Relaxed structures from a DFT study of these cases:
- a C vacancy with 3 N in place of 3 Si beside it near the interface of SiO2 on the polar faces of 4H-SiC
- a C vacancy near the interface of SiO2 on the polar faces of 4H-SiC

They can include metastable forms and reference structures, such as a clean host or a free molecule. Learned potentials proposed many of the starting structures, and made any amorphous part.

A periodic cell (C90H8N3O63Si117, charge +3), relaxed in r2SCAN:
281
Lattice="11.0972 0 0 -0.4268 11.089 0 -0.8096 0.6209 25.9901" pbc="T T T"
C 4.049 4.629 0.521
C 3.158 7.622 0.64
C 4.923 1.627 0.66
C 0.961 5.3 0.745
C 6.145 6.859 0.719
C 8.262 9.026 0.713
C 10.838 0.111 0.776
C 7.949 1.04 0.752
C 1.873 2.378 0.78
C 10.001 3.048 0.804
C 7.02 3.888 0.799
C 9.174 6.067 0.832
C 0.171 8.287 0.825
C 5.293 9.811 0.801
C 2.304 10.558 0.776
Si 3.617 2.893 1.233
Si 2.744 5.85 1.174
Si 5.723 5.127 1.3
Si 4.864 8.079 1.339
Si 1.885 8.815 1.349
Si 7.023 10.318 1.271
Si 1.444 0.656 1.385
Si 6.582 2.172 1.353
Si 0.592 3.576 1.391
Si 8.727 4.316 1.396
Si -0.235 6.583 1.449
Si 7.84 7.32 1.358
Si 9.968 9.499 1.381
Si 4.021 11.039 1.365
Si 9.623 1.362 1.502
C 3.607 2.893 3.185
C 5.715 5.107 3.222
C 2.742 5.838 3.154
C 4.866 8.066 3.243
C 7.021 10.308 3.211
C 1.453 0.662 3.283
C 6.58 2.149 3.26
C 0.606 3.603 3.29
C 8.722 4.355 3.286
C -0.231 6.567 3.316
C 7.861 7.316 3.259
C 1.892 8.799 3.256
C 9.985 9.518 3.281
C 4.021 11.03 3.264
C 9.587 1.383 3.354
Si 5.295 3.385 3.846
Si 2.328 4.121 3.825
Si 4.438 6.336 3.841
Si 6.579 8.57 3.847
Si 6.16 0.423 3.858
Si 3.167 1.174 3.855
Si 0.195 1.888 3.934
Si 8.287 2.631 3.892
Si 10.432 4.84 3.903
Si 7.423 5.591 3.866
Si 1.489 7.065 3.866
Si 9.569 7.799 3.896
Si 3.593 9.299 3.868
Si 0.605 10.019 3.889
Si 8.71 10.746 3.908
C 6.155 0.416 5.776
C 3.165 1.167 5.786
C 0.184 1.884 5.834
C 8.284 2.631 5.798
C 5.294 3.377 5.782
C 2.327 4.12 5.766
C 10.427 4.841 5.799
C 7.425 5.591 5.782
C 4.449 6.337 5.775
C 1.489 7.062 5.786
C 9.571 7.799 5.792
C 6.576 8.569 5.773
C 3.593 9.294 5.787
C 0.607 10.019 5.802
C 8.703 10.75 5.812
Si 1.465 0.65 6.423
Si 9.556 1.387 6.401
Si 6.576 2.137 6.351
Si 3.588 2.888 6.373
Si 0.621 3.62 6.394
Si 8.712 4.362 6.39
Si 5.721 5.104 6.394
Si 2.76 5.834 6.408
Si -0.227 6.572 6.383
Si 7.852 7.327 6.375
Si 4.876 8.067 6.396
Si 1.893 8.791 6.41
Si 9.992 9.521 6.407
Si 6.995 10.281 6.418
Si 4.02 11.016 6.358
C 1.47 0.646 8.344
C 9.543 1.391 8.308
C 6.567 2.127 8.3
C 0.634 3.62 8.287
C 8.712 4.355 8.293
C 5.721 5.086 8.328
C 2.768 5.815 8.342
C -0.22 6.577 8.271
C 7.843 7.336 8.264
C 4.875 8.071 8.315
C 1.902 8.793 8.32
C 9.986 9.527 8.303
C 4.019 11.016 8.303
C 3.576 2.869 8.364
C 6.977 10.302 8.37
Si 4.864 1.639 8.725
Si 9.151 6.126 8.843
Si 7.845 0.942 8.937
Si 10.027 3.112 8.864
Si 7 3.833 8.902
Si 1.043 5.342 8.927
Si 6.154 6.83 8.913
Si 3.179 7.555 8.946
Si 0.182 8.299 8.916
Si 8.27 9.051 8.92
Si -0.689 11.248 8.917
Si 1.853 2.376 8.963
Si 4.029 4.571 8.972
Si 5.258 9.797 8.981
Si 2.349 10.509 8.963
N 1.714 2.355 10.741
C 10.038 3.1 10.727
C 9.143 6.148 10.695
C 7.005 3.647 10.803
C 1.051 5.319 10.838
C 6.149 6.793 10.807
C 0.171 8.306 10.808
C 8.207 9.116 10.815
C -0.687 11.27 10.802
N 7.796 1.096 10.909
C 3.185 7.55 10.85
C 5.116 9.88 10.932
C 2.492 10.514 10.892
C 3.997 4.483 10.992
Si 8.764 4.373 11.132
Si 1.505 0.705 11.365
Si 0.618 3.593 11.439
Si 5.84 5.042 11.446
Si -0.262 6.566 11.425
Si 7.858 7.324 11.423
Si 1.891 8.795 11.446
Si 9.979 9.554 11.416
Si 9.611 1.463 11.49
Si 2.72 5.866 11.521
Si 4.878 8.048 11.514
Si 6.906 10.348 11.479
N 3.936 10.73 11.541
C 6.916 2.323 11.551
C 3.841 3.383 11.851
C 8.77 4.383 12.848
C 6.683 2.198 13.062
C 4.013 10.941 13.107
C 1.483 0.728 13.186
C 3.636 3.012 13.191
C 5.869 5.114 13.28
C -0.273 6.556 13.322
C 7.913 7.305 13.306
C 1.876 8.806 13.299
C 10.022 9.591 13.272
C 7.03 10.321 13.32
C 9.602 1.476 13.425
C 0.593 3.632 13.375
C 2.788 5.897 13.397
C 4.933 8.059 13.43
Si 3.199 1.146 13.745
Si 6.15 0.471 13.782
Si 5.458 3.422 13.839
Si 7.679 5.48 13.841
Si 8.407 2.917 13.883
Si 10.227 4.823 13.875
Si 1.413 7.112 13.948
Si 9.61 7.849 13.873
Si 0.638 10.079 13.858
Si 8.742 10.806 13.944
Si 0.264 1.901 13.989
Si 4.576 6.309 13.954
Si 6.671 8.555 13.989
Si 3.554 9.214 14.025
Si 2.216 4.263 14.057
C 8.754 4.429 15.177
O 5.96 0.635 15.384
O 3.053 1.088 15.385
H 1.239 7.183 15.391
O 5.502 3.528 15.469
O 9.559 7.99 15.49
O 0.743 10.284 15.48
O 0.531 1.71 15.621
O 4.837 6.103 15.55
O 7.017 8.617 15.6
O 3.339 8.953 15.635
O 8.745 10.568 15.561
O 1.95 4.471 15.656
Si 1.662 0.603 16.16
Si 8.517 9.06 16.157
H 8.732 4.441 16.264
Si 5.205 4.806 16.471
Si 6.183 0.798 17.009
O 2.506 6.714 17.044
H 10.45 1.805 17.132
Si 2.419 5.105 17.109
Si 3.087 8.234 17.108
O 7.451 1.778 17.218
O 3.882 4.452 17.314
O 6.312 5.166 17.567
O 6.022 10.404 17.624
O 1.807 0.436 17.745
O 4.873 1.494 17.672
O 8.833 9.015 17.703
O 4.546 8.176 17.765
O 9.996 1.486 17.919
O 2.05 9.072 18.013
Si 8.588 2.135 18.339
O 1.531 4.585 18.34
O 8.732 3.761 18.451
Si 5.619 9.101 18.533
O 8.977 6.483 18.626
Si 8.443 7.995 18.904
O 6.828 8.101 18.914
Si 1.514 10.331 18.897
Si 4.562 2.217 19.11
Si 5.913 5.021 19.189
O 3.001 2.599 19.265
O 5.499 3.48 19.38
Si 8.731 5.075 19.419
H 4.857 5.949 19.58
O 0.087 10.088 19.601
O 8.123 1.439 19.723
Si 1.894 3.692 19.675
O 4.977 9.623 19.898
O 7.252 5.248 20.059
O 2.57 10.626 20.1
O 4.996 1.166 20.24
O 0.532 2.98 20.182
O 9.101 8.576 20.24
O 9.82 4.863 20.581
Si 4.113 10.764 20.623
Si -0.977 9.714 20.777
O 2.436 4.64 20.895
Si 8.647 1.162 21.234
Si -0.526 3.595 21.267
O 9.244 10.989 21.256
O 9.494 2.478 21.682
O 1.053 6.697 21.761
O -0.199 9.043 22.033
O 7.344 0.924 22.187
Si 1.635 5.241 22.184
O 4.536 10.653 22.18
O 0.383 4.215 22.48
Si 0.197 7.656 22.745
Si 5.621 11.51 23.049
O 9.967 6.822 23.216
O 2.508 5.486 23.53
O 5.199 1.541 23.823
O 1.135 7.937 24.047
O 8.824 4.479 24.125
O 9.745 2.036 24.324
O 4.132 3.697 24.25
O 5.068 5.989 24.332
O 3.931 8.189 24.287
O 6.675 8.235 24.303
O 8.705 10.371 24.349
O 6.155 10.647 24.298
O -0.01 11.24 24.349
O 2.603 1.6 24.392
O 2.394 10.131 24.359
Si 9.591 5.896 24.48
Si 3.67 5.168 24.612
Si 4.073 2.195 24.749
Si 5.311 7.512 24.83
Si 2.434 8.569 24.768
Si 7.308 9.667 24.837
Si 1.489 11.326 24.912
Si 9.619 11.63 24.889
Si 8.784 3.13 25.052
O 7.428 2.147 25.348
O -0.097 5.664 25.307
O 8.56 6.785 25.38
H 0.981 3.01 25.674
H 6.238 4.498 25.693
H -0.658 8.856 25.719
H 4.451 10.442 25.697

A periodic cell (C90H8N3O63Si117, charge +3, net moment 2 μB), relaxed in r2SCAN:
281
Lattice="11.0972 0 0 -0.4268 11.089 0 -0.8096 0.6209 25.9901" pbc="T T T"
C 4.042 4.644 0.513
C 3.152 7.638 0.637
C 7.941 1.054 0.745
C 4.916 1.64 0.653
C 0.954 5.315 0.739
C 6.138 6.875 0.715
C 8.257 9.04 0.713
C 10.831 0.124 0.773
C 1.865 2.393 0.771
C 9.991 3.063 0.798
C 7.012 3.902 0.795
C 9.167 6.081 0.826
C 0.164 8.301 0.821
C 5.285 9.825 0.797
C 2.297 10.572 0.769
Si 3.609 2.907 1.222
Si 2.737 5.865 1.166
Si 6.574 2.184 1.347
Si 5.716 5.143 1.294
Si 4.857 8.093 1.335
Si 1.877 8.83 1.344
Si 7.015 10.332 1.266
Si 1.437 0.671 1.378
Si 0.583 3.591 1.382
Si 8.718 4.331 1.391
Si -0.244 6.597 1.443
Si 7.833 7.334 1.355
Si 9.962 9.513 1.379
Si 4.013 11.052 1.358
Si 9.615 1.375 1.495
C 2.733 5.855 3.147
C 3.598 2.908 3.176
C 5.706 5.125 3.214
C 4.857 8.081 3.24
C 7.011 10.321 3.207
C 1.444 0.678 3.276
C 9.578 1.397 3.345
C 6.571 2.16 3.253
C 0.595 3.62 3.279
C 8.712 4.37 3.28
C -0.242 6.581 3.31
C 7.852 7.329 3.256
C 1.882 8.815 3.252
C 9.976 9.533 3.277
C 4.011 11.043 3.257
Si 3.158 1.188 3.845
Si 5.288 3.401 3.831
Si 2.317 4.138 3.812
Si 4.429 6.351 3.836
Si 6.57 8.584 3.844
Si 6.148 0.434 3.853
Si 0.185 1.905 3.924
Si 8.278 2.644 3.884
Si 10.421 4.854 3.898
Si 7.413 5.605 3.864
Si 1.476 7.08 3.858
Si 9.559 7.815 3.894
Si 3.583 9.313 3.863
Si 0.595 10.037 3.885
Si 8.7 10.761 3.904
C 6.138 0.423 5.775
C 3.156 1.183 5.779
C 0.172 1.907 5.817
C 8.275 2.643 5.786
C 5.29 3.393 5.759
C 2.315 4.139 5.752
C 10.414 4.855 5.796
C 7.413 5.604 5.783
C 4.438 6.354 5.776
C 1.472 7.077 5.776
C 9.56 7.816 5.79
C 6.567 8.582 5.768
C 3.58 9.305 5.787
C 0.596 10.042 5.801
C 8.691 10.766 5.806
Si 6.569 2.149 6.332
Si 3.584 2.911 6.336
Si 1.448 0.682 6.414
Si 9.549 1.403 6.398
Si 0.611 3.636 6.389
Si 8.699 4.371 6.392
Si 5.708 5.115 6.389
Si 2.744 5.853 6.396
Si -0.244 6.586 6.378
Si 7.842 7.341 6.376
Si 4.87 8.085 6.395
Si 1.875 8.803 6.399
Si 9.981 9.541 6.406
Si 6.987 10.291 6.419
Si 4 11.024 6.357
C 1.45 0.699 8.332
C 9.534 1.409 8.286
C 6.554 2.126 8.27
C 3.593 2.902 8.313
C 0.632 3.639 8.283
C 8.694 4.355 8.294
C 5.702 5.094 8.339
C 2.746 5.838 8.331
C -0.243 6.587 8.265
C 7.832 7.346 8.265
C 4.869 8.092 8.324
C 1.879 8.799 8.305
C 9.978 9.551 8.303
C 6.971 10.31 8.354
C 3.971 11.017 8.357
Si 4.856 1.651 8.631
Si 9.131 6.124 8.845
Si 10.025 3.116 8.868
Si 6.978 3.818 8.902
Si 3.997 4.599 8.94
Si 1.019 5.36 8.923
Si 6.145 6.839 8.912
Si 3.17 7.578 8.932
Si 0.158 8.306 8.913
Si 8.264 9.064 8.92
Si 10.391 11.286 8.917
Si 7.841 0.952 8.97
Si 1.901 2.429 8.955
Si 5.269 9.819 8.982
Si 2.247 10.518 8.951
C 10.069 3.114 10.728
C 9.128 6.132 10.695
N 2.099 10.462 10.713
C 6.972 3.638 10.799
C 1.039 5.357 10.833
C 6.126 6.757 10.802
C 3.183 7.575 10.835
C 0.155 8.298 10.806
C 8.239 9.094 10.819
C -0.687 11.324 10.802
C 7.794 1.109 10.931
C 2.064 2.511 10.887
N 3.912 4.499 10.904
C 5.202 9.841 10.98
Si 8.739 4.353 11.129
Si 1.5 0.686 11.363
Si 5.763 4.986 11.412
Si -0.286 6.572 11.423
Si 7.853 7.303 11.425
Si 1.857 8.826 11.398
Si 10 9.575 11.415
Si 9.593 1.474 11.497
N 6.838 2.216 11.506
Si 0.606 3.647 11.484
Si 2.708 5.866 11.486
Si 4.885 8.001 11.535
Si 7.028 10.374 11.508
C 3.297 3.156 11.592
C 4.428 10.709 11.8
C 8.758 4.366 12.845
C 6.688 2.206 13.079
C 3.558 2.965 13.122
C 1.499 0.665 13.184
C 5.808 5.083 13.231
C 4.098 10.928 13.159
C -0.28 6.548 13.319
C 7.9 7.28 13.309
C 1.9 8.822 13.259
C 10.031 9.575 13.275
C 0.565 3.642 13.404
C 2.791 5.871 13.351
C 4.942 8.032 13.44
C 7.06 10.291 13.358
C 9.619 1.472 13.457
Si 3.195 1.165 13.73
Si 5.337 3.389 13.749
Si 7.64 5.445 13.816
Si 6.265 0.496 13.854
Si 8.383 2.901 13.883
Si 10.2 4.811 13.887
Si 4.562 6.275 13.94
Si 1.424 7.098 13.898
Si 9.605 7.832 13.872
Si 0.642 10.057 13.868
Si 0.277 1.887 13.987
Si 2.232 4.215 14.02
Si 6.686 8.533 14.013
Si 3.571 9.16 14.043
Si 8.773 10.8 13.966
C 8.695 4.414 15.171
H 1.303 7.19 15.346
O 6.038 0.651 15.434
O 3.09 1.028 15.371
O 5.409 3.483 15.392
O 4.834 6.066 15.533
O 9.563 7.971 15.491
O 0.757 10.246 15.492
O 0.58 1.688 15.616
O 2 4.463 15.626
O 7.027 8.595 15.625
O 3.335 8.928 15.64
O 8.771 10.551 15.582
Si 1.694 0.569 16.153
Si 8.533 9.043 16.169
H 8.656 4.443 16.256
Si 5.193 4.741 16.428
O 2.517 6.694 17.043
Si 6.219 0.812 17.061
H 10.491 1.797 17.142
Si 2.431 5.081 17.09
Si 3.094 8.211 17.122
O 7.479 1.799 17.256
O 3.891 4.43 17.323
O 6.329 5.066 17.513
O 4.894 1.509 17.688
O 8.855 9.007 17.713
O 6.043 10.414 17.667
O 1.413 11.501 17.741
O 4.562 8.181 17.761
O 10.031 1.474 17.924
O 2.057 9.045 18.028
O 1.531 4.561 18.315
Si 8.636 2.143 18.355
O 8.796 3.766 18.459
Si 5.631 9.095 18.548
O 9.006 6.49 18.639
Si 8.458 7.995 18.917
O 6.842 8.094 18.919
Si 1.525 10.315 18.901
Si 4.557 2.215 19.129
Si 5.922 5.002 19.139
O 2.992 2.583 19.279
O 5.48 3.484 19.42
Si 8.75 5.079 19.423
H 4.884 5.967 19.484
O 0.092 10.089 19.601
O 8.157 1.452 19.737
Si 1.888 3.69 19.665
O 4.979 9.599 19.916
O 7.254 5.242 20.016
O 2.575 10.608 20.11
O 4.999 1.151 20.243
O 0.522 2.993 20.182
O 9.102 8.587 20.256
O 9.81 4.875 20.613
Si 4.118 10.748 20.632
Si -0.968 9.723 20.783
O 2.43 4.652 20.876
Si 8.663 1.17 21.251
Si -0.523 3.605 21.281
O 9.26 10.997 21.272
O 9.505 2.485 21.707
O 1.052 6.705 21.754
O -0.186 9.054 22.037
O 7.35 0.928 22.191
Si 1.642 5.251 22.172
O 4.544 10.648 22.189
O 0.397 4.223 22.486
Si 0.199 7.662 22.743
Si 5.623 11.519 23.05
O 9.964 6.833 23.211
O 2.519 5.503 23.514
O 5.193 1.553 23.812
O 1.135 7.937 24.047
O 8.817 4.492 24.118
O 4.131 3.71 24.247
O 9.738 2.049 24.326
O 5.07 6.003 24.33
O 3.927 8.202 24.284
O 6.67 8.253 24.298
O 8.702 10.382 24.348
O 6.154 10.667 24.309
O -0.017 11.256 24.343
O 2.599 1.611 24.384
O 2.384 10.14 24.351
Si 9.585 5.909 24.473
Si 3.671 5.183 24.603
Si 4.07 2.207 24.74
Si 5.308 7.527 24.826
Si 2.429 8.58 24.764
Si 7.305 9.681 24.837
Si 1.483 11.339 24.905
Si 9.614 11.643 24.886
Si 8.775 3.145 25.046
O 7.417 2.164 25.34
O -0.105 5.677 25.301
O 8.553 6.798 25.373
H 0.971 3.024 25.665
H 6.23 4.511 25.689
H -0.666 8.872 25.715
H 4.443 10.454 25.692

A periodic cell (C90H8N3O63Si117, charge +1, net moment 2 μB), relaxed in r2SCAN:
281
Lattice="11.0972 0 0 -0.4268 11.089 0 -0.8096 0.6209 25.9901" pbc="T T T"
C 4.042 4.638 0.519
C 3.15 7.632 0.642
C 4.917 1.634 0.658
C 0.954 5.309 0.745
C 6.137 6.868 0.721
C 8.254 9.036 0.717
C 10.831 0.119 0.778
C 7.941 1.049 0.751
C 1.865 2.387 0.776
C 9.992 3.058 0.801
C 7.011 3.896 0.8
C 9.165 6.075 0.829
C 0.162 8.296 0.823
C 5.285 9.819 0.801
C 2.297 10.566 0.774
Si 3.608 2.9 1.241
Si 2.736 5.859 1.183
Si 5.716 5.136 1.31
Si 4.856 8.088 1.349
Si 7.013 10.328 1.284
Si 1.438 0.666 1.393
Si 6.574 2.179 1.364
Si 0.584 3.585 1.396
Si 8.717 4.325 1.403
Si 7.832 7.328 1.367
Si 1.875 8.824 1.357
Si 9.961 9.508 1.391
Si 4.013 11.047 1.375
Si 9.613 1.371 1.507
Si -0.245 6.591 1.453
C 2.732 5.848 3.149
C 3.598 2.901 3.18
C 5.705 5.116 3.219
C 4.856 8.075 3.242
C 7.009 10.317 3.212
C 1.445 0.673 3.28
C 9.578 1.393 3.348
C 6.57 2.154 3.257
C 0.595 3.614 3.281
C 8.71 4.363 3.283
C -0.244 6.576 3.312
C 7.851 7.324 3.259
C 1.881 8.809 3.254
C 9.975 9.528 3.28
C 4.01 11.038 3.26
Si 2.318 4.13 3.832
Si 4.429 6.345 3.85
Si 6.144 0.431 3.879
Si 3.161 1.181 3.871
Si 0.185 1.9 3.936
Si 8.275 2.638 3.903
Si 5.287 3.392 3.856
Si 10.419 4.847 3.91
Si 7.412 5.598 3.877
Si 1.476 7.074 3.869
Si 9.558 7.81 3.905
Si 6.568 8.579 3.858
Si 3.583 9.309 3.882
Si 0.595 10.032 3.898
Si 8.699 10.757 3.917
C 6.134 0.417 5.782
C 3.159 1.175 5.785
C 0.171 1.902 5.819
C 8.268 2.636 5.788
C 5.288 3.384 5.765
C 2.319 4.129 5.751
C 10.412 4.85 5.797
C 7.411 5.598 5.786
C 4.438 6.346 5.776
C 1.471 7.071 5.776
C 9.558 7.812 5.792
C 6.565 8.577 5.769
C 3.581 9.302 5.783
C 0.596 10.037 5.802
C 8.691 10.762 5.807
Si 1.456 0.681 6.426
Si 9.545 1.402 6.408
Si 6.557 2.137 6.387
Si 3.591 2.896 6.391
Si 0.616 3.631 6.397
Si 8.695 4.359 6.402
Si 5.704 5.1 6.403
Si 2.743 5.84 6.403
Si -0.245 6.58 6.386
Si 7.838 7.336 6.385
Si 4.865 8.081 6.405
Si 1.881 8.8 6.406
Si 9.981 9.539 6.415
Si 6.982 10.292 6.434
Si 4.003 11.022 6.419
C 1.454 0.696 8.332
C 9.535 1.406 8.288
C 6.543 2.116 8.265
C 3.596 2.889 8.3
C 0.629 3.635 8.284
C 8.692 4.352 8.295
C 5.7 5.083 8.341
C 2.745 5.833 8.329
C -0.246 6.584 8.264
C 7.83 7.343 8.266
C 4.87 8.082 8.319
C 1.877 8.792 8.301
C 9.978 9.549 8.303
C 3.973 11.005 8.331
C 6.97 10.308 8.351
Si 9.128 6.12 8.846
Si 4.851 1.628 8.949
Si 10.023 3.114 8.869
Si 6.969 3.789 8.908
Si 3.989 4.571 8.937
Si 1.019 5.356 8.922
Si 6.139 6.829 8.914
Si 3.171 7.573 8.931
Si 0.159 8.305 8.913
Si 8.258 9.068 8.924
Si 2.268 10.516 8.948
Si -0.7 11.287 8.92
Si 7.823 0.963 8.972
Si 1.92 2.432 8.954
Si 5.256 9.823 9
C 10.064 3.118 10.727
C 9.128 6.137 10.694
N 2.072 10.453 10.699
C 6.981 3.645 10.806
C 1.036 5.357 10.83
C 6.124 6.752 10.8
C 3.177 7.571 10.831
C 0.152 8.297 10.802
C 8.239 9.1 10.817
C -0.684 11.328 10.802
C 7.795 1.116 10.932
C 2.058 2.513 10.89
N 3.91 4.498 10.907
C 5.209 9.829 10.973
Si 8.735 4.36 11.127
Si 1.509 0.684 11.357
Si 5.767 4.987 11.405
Si -0.286 6.576 11.416
Si 7.847 7.312 11.415
Si 1.858 8.831 11.388
Si 9.995 9.578 11.406
Si 9.585 1.472 11.486
N 6.891 2.251 11.525
Si 0.605 3.645 11.477
Si 2.71 5.865 11.479
Si 4.884 8.03 11.516
Si 6.984 10.383 11.485
C 3.267 3.185 11.61
C 4.5 10.876 11.743
C 8.761 4.375 12.844
C 6.697 2.22 13.073
C 3.553 2.971 13.125
C 1.506 0.669 13.185
C 5.808 5.09 13.231
C 1.897 8.822 13.248
C 4.103 10.931 13.176
C 2.79 5.873 13.348
C -0.279 6.553 13.314
C 7.898 7.289 13.303
C 10.029 9.581 13.27
C 7.055 10.301 13.347
C 9.619 1.478 13.45
C 0.566 3.646 13.404
C 4.937 8.039 13.434
Si 3.222 1.152 13.722
Si 5.339 3.389 13.733
Si 6.227 0.501 13.82
Si 7.641 5.455 13.808
Si 8.38 2.905 13.878
Si 10.202 4.818 13.881
Si 4.561 6.289 13.924
Si 1.429 7.106 13.882
Si 9.604 7.838 13.857
Si 0.645 10.06 13.853
Si 8.759 10.808 13.946
Si 0.276 1.886 13.973
Si 2.239 4.212 14.006
Si 6.677 8.551 13.992
Si 3.577 9.207 14.01
C 8.706 4.429 15.168
H 1.305 7.194 15.332
O 6.071 0.662 15.428
O 3.085 1.046 15.377
O 5.407 3.484 15.386
O 4.823 6.071 15.529
O 9.561 7.974 15.482
O 0.76 10.245 15.486
O 0.563 1.683 15.615
O 2.007 4.464 15.624
O 7.022 8.602 15.617
O 3.332 8.931 15.624
O 8.771 10.56 15.572
Si 1.692 0.573 16.133
Si 8.528 9.051 16.143
H 8.669 4.466 16.252
Si 5.192 4.744 16.406
Si 6.224 0.822 17.036
H 10.458 1.724 17.091
Si 2.44 5.086 17.074
O 2.521 6.699 17.052
Si 3.096 8.22 17.089
O 7.475 1.817 17.272
O 3.901 4.438 17.326
O 6.329 5.067 17.5
O 4.897 1.514 17.679
O 8.851 9.013 17.695
O 6.049 10.432 17.674
O 1.406 11.504 17.731
O 4.558 8.195 17.753
O 10.035 1.479 17.924
O 2.062 9.045 18.022
O 1.542 4.571 18.312
Si 8.641 2.148 18.352
O 8.806 3.77 18.472
Si 5.631 9.105 18.532
O 9.009 6.498 18.643
Si 8.456 8.007 18.897
O 6.84 8.101 18.912
Si 1.531 10.319 18.88
Si 4.562 2.221 19.114
Si 5.918 5.007 19.117
O 2.996 2.587 19.282
O 5.479 3.491 19.421
Si 8.747 5.088 19.422
H 4.884 5.974 19.471
O 0.104 10.089 19.603
O 8.17 1.461 19.742
Si 1.893 3.699 19.655
O 4.987 9.603 19.912
O 7.246 5.25 20.006
O 2.582 10.616 20.094
O 5.005 1.159 20.234
O 0.522 3.01 20.175
O 9.1 8.599 20.239
O 9.799 4.884 20.624
Si 4.124 10.756 20.617
Si -0.964 9.723 20.774
O 2.435 4.654 20.877
Si 8.671 1.173 21.252
Si -0.522 3.613 21.277
O 9.268 10.999 21.273
O 9.516 2.486 21.711
O 1.053 6.703 21.757
O -0.194 9.044 22.032
O 7.356 0.933 22.191
Si 1.648 5.25 22.175
O 4.547 10.659 22.178
O 0.401 4.223 22.484
Si 0.197 7.657 22.748
Si 5.624 11.523 23.049
O 9.964 6.826 23.214
O 2.522 5.5 23.517
O 5.193 1.555 23.812
O 1.136 7.936 24.046
O 8.824 4.482 24.119
O 4.124 3.705 24.248
O 9.738 2.043 24.33
O 5.066 6 24.331
O 3.924 8.196 24.288
O 6.663 8.251 24.303
O 6.154 10.662 24.3
O -0.017 11.253 24.348
O 2.604 1.601 24.386
O 2.379 10.134 24.355
O 8.699 10.38 24.352
Si 9.585 5.903 24.482
Si 3.669 5.177 24.618
Si 4.071 2.202 24.753
Si 5.305 7.522 24.839
Si 2.428 8.575 24.777
Si 7.301 9.68 24.848
Si 1.483 11.334 24.918
Si 9.614 11.638 24.899
Si 8.777 3.138 25.057
O 7.418 2.159 25.342
O -0.103 5.681 25.303
O 8.545 6.787 25.373
H 0.972 3.018 25.671
H 6.229 4.504 25.695
H -0.668 8.867 25.718
H 4.444 10.449 25.697
